Relaxed surfaces of PdNi4Pt3 (P4/mmm)

Miller indices refer to the conventional cell with roughly a = 2.7 Å, c = 14.3 Å. A slab's termination, or an adsorbate's site, needn't be the most stable one. Unless it was free, the lattice is the bulk crystal's, which may come from another functional.

A (104) slab (16 Ni, 4 Pd and 12 Pt atoms, net moment 18.6 μB), relaxed in RPBE:
32
Lattice="2.7362 0 0 0 18.2806 0 0 0 20.8662" pbc="T T F"
Pt 0 2.952 7.142
Pd 0 16.634 7.092
Ni 1.368 0.656 7.186
Ni 1.368 5.196 7.196
Pt 0 7.507 7.174
Ni 1.368 9.752 7.241
Pt 0 12.054 7.183
Ni 1.368 14.274 7.216
Pt 0 1.284 9.331
Ni 1.368 3.57 9.33
Ni 1.368 12.717 9.34
Pd 0 15.018 9.348
Ni 1.368 17.284 9.28
Pt 0 5.86 9.365
Ni 1.368 8.149 9.357
Pt 0 10.444 9.411
Ni 1.368 1.94 11.509
Pt 0 4.229 11.501
Ni 1.368 6.519 11.536
Pt 0 8.805 11.535
Pd 0 13.352 11.519
Ni 1.368 15.653 11.527
Pt 0 17.926 11.455
Ni 1.368 11.086 11.586
Ni 1.368 0.338 13.625
Pt 0 2.582 13.693
Ni 1.368 4.893 13.67
Pt 0 7.137 13.724
Ni 1.368 9.433 13.681
Ni 1.368 14.096 13.651
Pt 0 16.316 13.683
Pd 0 11.736 13.774

A (104) slab with H added as an adsorbate (1 H, 32 Ni, 8 Pd and 24 Pt atoms, net moment 37.5 μB), relaxed in RPBE with the first 32 atoms held:
65
Lattice="5.4725 0 0 0 18.2806 0 0 0 20.8662" pbc="T T F"
Pd 0 16.634 5.842
Pd 2.736 16.634 5.842
Ni 1.368 0.656 5.936
Ni 4.104 0.656 5.936
Pt 0 2.952 5.892
Pt 2.736 2.952 5.892
Ni 1.368 5.196 5.946
Ni 4.104 5.196 5.946
Pt 0 7.507 5.924
Pt 2.736 7.507 5.924
Pt 0 12.054 5.933
Pt 2.736 12.054 5.933
Ni 1.368 9.752 5.991
Ni 4.104 9.752 5.991
Ni 1.368 14.274 5.966
Ni 4.104 14.274 5.966
Ni 1.368 17.284 8.03
Ni 4.104 17.284 8.03
Pt 0 1.284 8.081
Pt 2.736 1.284 8.081
Ni 1.368 3.57 8.08
Ni 4.104 3.57 8.08
Pt 0 5.86 8.115
Pt 2.736 5.86 8.115
Ni 1.368 8.149 8.107
Ni 4.104 8.149 8.107
Ni 1.368 12.717 8.09
Ni 4.104 12.717 8.09
Pd 0 15.018 8.098
Pd 2.736 15.018 8.098
Pt 0 10.444 8.161
Pt 2.736 10.444 8.161
Pt 2.736 4.221 10.249
Pt 0 17.919 10.204
Pt 2.736 17.921 10.205
Ni 1.368 1.934 10.257
Ni 4.105 1.934 10.257
Pt 0 4.222 10.251
Ni 1.373 6.516 10.282
Ni 4.099 6.516 10.282
Pt 0 8.793 10.281
Pt 2.736 8.816 10.31
Ni 1.366 11.081 10.331
Ni 4.107 11.081 10.331
Pd 0 13.346 10.271
Pd 2.736 13.347 10.261
Ni 1.37 15.649 10.278
Ni 4.103 15.649 10.278
Ni 1.366 0.329 12.374
Ni 4.107 0.329 12.374
Pt 0 2.572 12.44
Pt 2.736 2.571 12.439
Ni 1.376 4.875 12.42
Ni 4.097 4.875 12.42
Ni 1.373 14.097 12.394
Ni 4.099 14.097 12.394
Pt 0 16.31 12.435
Pt 2.736 16.317 12.436
Pt 0 7.089 12.463
Pt 2.736 7.125 12.47
Ni 1.338 9.412 12.459
Ni 4.134 9.412 12.459
Pd 2.736 11.737 12.51
Pd 0 11.766 12.548
H 0 10.092 13.315

A (104) slab with H added as an adsorbate (1 H, 32 Ni, 8 Pd and 24 Pt atoms, net moment 37.7 μB), relaxed in RPBE with the first 32 atoms held:
65
Lattice="5.4725 0 0 0 18.2806 0 0 0 20.8662" pbc="T T F"
Pd 0 16.634 5.842
Pd 2.736 16.634 5.842
Ni 1.368 0.656 5.936
Ni 4.104 0.656 5.936
Pt 0 2.952 5.892
Pt 2.736 2.952 5.892
Ni 1.368 5.196 5.946
Ni 4.104 5.196 5.946
Pt 0 7.507 5.924
Pt 2.736 7.507 5.924
Pt 0 12.054 5.933
Pt 2.736 12.054 5.933
Ni 1.368 9.752 5.991
Ni 4.104 9.752 5.991
Ni 1.368 14.274 5.966
Ni 4.104 14.274 5.966
Ni 1.368 17.284 8.03
Ni 4.104 17.284 8.03
Pt 0 1.284 8.081
Pt 2.736 1.284 8.081
Ni 1.368 3.57 8.08
Ni 4.104 3.57 8.08
Pt 0 5.86 8.115
Pt 2.736 5.86 8.115
Ni 1.368 8.149 8.107
Ni 4.104 8.149 8.107
Ni 1.368 12.717 8.09
Ni 4.104 12.717 8.09
Pd 0 15.018 8.098
Pd 2.736 15.018 8.098
Pt 0 10.444 8.161
Pt 2.736 10.444 8.161
Pt 0 17.917 10.204
Pt 2.736 17.917 10.204
Ni 1.368 1.933 10.257
Ni 4.104 1.932 10.258
Pt 0 4.22 10.25
Pt 2.736 4.22 10.25
Ni 1.368 6.514 10.282
Ni 4.104 6.515 10.286
Pt 0.001 8.802 10.29
Pt 2.735 8.802 10.29
Ni 1.368 11.079 10.334
Ni 4.104 11.081 10.33
Pd 2.738 13.341 10.268
Pd 5.471 13.341 10.268
Ni 1.368 15.642 10.279
Ni 4.104 15.644 10.279
Ni 1.368 0.328 12.373
Ni 4.104 0.327 12.372
Pt 0 2.572 12.44
Pt 2.736 2.572 12.44
Ni 1.368 4.88 12.418
Ni 4.104 4.878 12.42
Ni 4.104 9.407 12.426
Ni 1.368 14.1 12.394
Ni 4.104 14.085 12.391
Pt 2.738 16.311 12.435
Pt 5.471 16.311 12.435
Pt 0.001 7.118 12.469
Pt 2.735 7.118 12.469
Ni 1.368 9.412 12.471
Pd 2.749 11.732 12.554
Pd 5.46 11.732 12.554
H 1.368 10.848 13.39

A (104) slab with S added as an adsorbate (32 Ni, 8 Pd, 24 Pt and 1 S atoms, net moment 36.9 μB), relaxed in RPBE with the first 32 atoms held:
65
Lattice="5.4725 0 0 0 18.2806 0 0 0 20.8662" pbc="T T F"
Pd 0 16.634 5.842
Pd 2.736 16.634 5.842
Ni 1.368 0.656 5.936
Ni 4.104 0.656 5.936
Pt 0 2.952 5.892
Pt 2.736 2.952 5.892
Ni 1.368 5.196 5.946
Ni 4.104 5.196 5.946
Pt 0 7.507 5.924
Pt 2.736 7.507 5.924
Pt 0 12.054 5.933
Pt 2.736 12.054 5.933
Ni 1.368 9.752 5.991
Ni 4.104 9.752 5.991
Ni 1.368 14.274 5.966
Ni 4.104 14.274 5.966
Ni 1.368 17.284 8.03
Ni 4.104 17.284 8.03
Pt 0 1.284 8.081
Pt 2.736 1.284 8.081
Ni 1.368 3.57 8.08
Ni 4.104 3.57 8.08
Pt 0 5.86 8.115
Pt 2.736 5.86 8.115
Ni 1.368 8.149 8.107
Ni 4.104 8.149 8.107
Ni 1.368 12.717 8.09
Ni 4.104 12.717 8.09
Pd 0 15.018 8.098
Pd 2.736 15.018 8.098
Pt 0 10.444 8.161
Pt 2.736 10.444 8.161
Pt 0 4.218 10.248
Pt 2.736 4.218 10.246
Pt 0 17.92 10.203
Pt 2.736 17.923 10.204
Ni 1.367 1.933 10.256
Ni 4.105 1.933 10.256
Ni 1.37 6.517 10.279
Ni 4.103 6.517 10.279
Pt 0 8.799 10.293
Pt 2.736 8.815 10.324
Ni 1.368 11.078 10.336
Ni 4.105 11.078 10.336
Pd 0 13.347 10.271
Pd 2.736 13.345 10.263
Ni 1.37 15.651 10.277
Ni 4.102 15.651 10.277
Ni 1.366 0.331 12.374
Ni 4.106 0.331 12.374
Pt 0 2.567 12.44
Pt 2.736 2.567 12.437
Ni 1.373 4.857 12.419
Ni 4.1 4.857 12.419
Ni 1.377 14.121 12.389
Ni 4.095 14.121 12.389
Pt 0 16.324 12.435
Pt 2.736 16.332 12.438
Pt 0 7.051 12.466
Pt 2.736 7.082 12.462
Ni 1.394 9.379 12.512
Ni 4.079 9.379 12.512
Pd 2.736 11.768 12.529
Pd 0 11.839 12.559
S 0 10.04 14.003

A (104) slab with S added as an adsorbate (32 Ni, 8 Pd, 24 Pt and 1 S atoms, net moment 37.1 μB), relaxed in RPBE with the first 32 atoms held:
65
Lattice="5.4725 0 0 0 18.2806 0 0 0 20.8662" pbc="T T F"
Pd 0 16.634 5.842
Pd 2.736 16.634 5.842
Ni 1.368 0.656 5.936
Ni 4.104 0.656 5.936
Pt 0 2.952 5.892
Pt 2.736 2.952 5.892
Ni 1.368 5.196 5.946
Ni 4.104 5.196 5.946
Pt 0 7.507 5.924
Pt 2.736 7.507 5.924
Pt 0 12.054 5.933
Pt 2.736 12.054 5.933
Ni 1.368 9.752 5.991
Ni 4.104 9.752 5.991
Ni 1.368 14.274 5.966
Ni 4.104 14.274 5.966
Ni 1.368 17.284 8.03
Ni 4.104 17.284 8.03
Pt 0 1.284 8.081
Pt 2.736 1.284 8.081
Ni 1.368 3.57 8.08
Ni 4.104 3.57 8.08
Pt 0 5.86 8.115
Pt 2.736 5.86 8.115
Ni 1.368 8.149 8.107
Ni 4.104 8.149 8.107
Ni 1.368 12.717 8.09
Ni 4.104 12.717 8.09
Pd 0 15.018 8.098
Pd 2.736 15.018 8.098
Pt 0 10.444 8.161
Pt 2.736 10.444 8.161
Pt 2.736 4.223 10.249
Pt 0 17.902 10.223
Pt 2.736 17.913 10.199
Ni 1.367 1.93 10.255
Ni 4.106 1.93 10.255
Pt 0 4.222 10.251
Ni 1.369 6.511 10.284
Ni 4.104 6.511 10.284
Pt 0 8.795 10.283
Pt 2.736 8.799 10.284
Ni 1.364 11.083 10.329
Ni 4.109 11.083 10.329
Pd 0 13.36 10.281
Pd 2.736 13.355 10.288
Ni 1.365 15.647 10.279
Ni 4.107 15.647 10.279
Ni 1.366 0.345 12.369
Ni 4.106 0.345 12.369
Pt 0 2.583 12.439
Pt 2.736 2.579 12.437
Ni 1.37 4.881 12.418
Ni 4.103 4.881 12.418
Ni 1.361 9.4 12.431
Ni 4.111 9.4 12.431
Pt 2.736 16.349 12.423
Pt 0 7.114 12.471
Pt 2.736 7.121 12.471
Pd 0 11.671 12.535
Pd 2.736 11.668 12.511
Ni 1.436 14.027 12.473
Ni 4.036 14.027 12.473
Pt 0 16.368 12.508
S 0 14.572 13.979

A (104) slab with S added as an adsorbate (32 Ni, 8 Pd, 24 Pt and 1 S atoms, net moment 36.9 μB), relaxed in RPBE with the first 32 atoms held:
65
Lattice="5.4725 0 0 0 18.2806 0 0 0 20.8662" pbc="T T F"
Pd 0 16.634 5.842
Pd 2.736 16.634 5.842
Ni 1.368 0.656 5.936
Ni 4.104 0.656 5.936
Pt 0 2.952 5.892
Pt 2.736 2.952 5.892
Ni 1.368 5.196 5.946
Ni 4.104 5.196 5.946
Pt 0 7.507 5.924
Pt 2.736 7.507 5.924
Pt 0 12.054 5.933
Pt 2.736 12.054 5.933
Ni 1.368 9.752 5.991
Ni 4.104 9.752 5.991
Ni 1.368 14.274 5.966
Ni 4.104 14.274 5.966
Ni 1.368 17.284 8.03
Ni 4.104 17.284 8.03
Pt 0 1.284 8.081
Pt 2.736 1.284 8.081
Ni 1.368 3.57 8.08
Ni 4.104 3.57 8.08
Pt 0 5.86 8.115
Pt 2.736 5.86 8.115
Ni 1.368 8.149 8.107
Ni 4.104 8.149 8.107
Ni 1.368 12.717 8.09
Ni 4.104 12.717 8.09
Pd 0 15.018 8.098
Pd 2.736 15.018 8.098
Pt 0 10.444 8.161
Pt 2.736 10.444 8.161
Pt 0 4.219 10.246
Pt 0 17.925 10.208
Pt 2.736 17.921 10.203
Ni 1.373 1.936 10.255
Ni 4.1 1.936 10.255
Pt 2.736 4.232 10.256
Ni 1.345 6.517 10.297
Ni 4.127 6.517 10.297
Pt 0 8.792 10.275
Pt 2.736 8.798 10.301
Ni 1.369 11.078 10.337
Ni 4.103 11.078 10.337
Pd 0 13.34 10.267
Pd 2.736 13.355 10.259
Ni 1.365 15.652 10.275
Ni 4.108 15.652 10.275
Ni 1.376 0.328 12.376
Ni 4.097 0.328 12.376
Pt 0 2.558 12.435
Pt 2.736 2.576 12.441
Ni 1.345 4.867 12.419
Ni 4.128 4.867 12.419
Pt 2.736 7.058 12.439
Ni 1.363 14.101 12.397
Ni 4.11 14.101 12.397
Pt 0 16.317 12.435
Pt 2.736 16.312 12.432
Ni 1.433 9.456 12.472
Ni 4.04 9.456 12.472
Pd 0 11.764 12.541
Pd 2.736 11.787 12.516
Pt 0 7.111 12.588
S 0 8.987 13.998
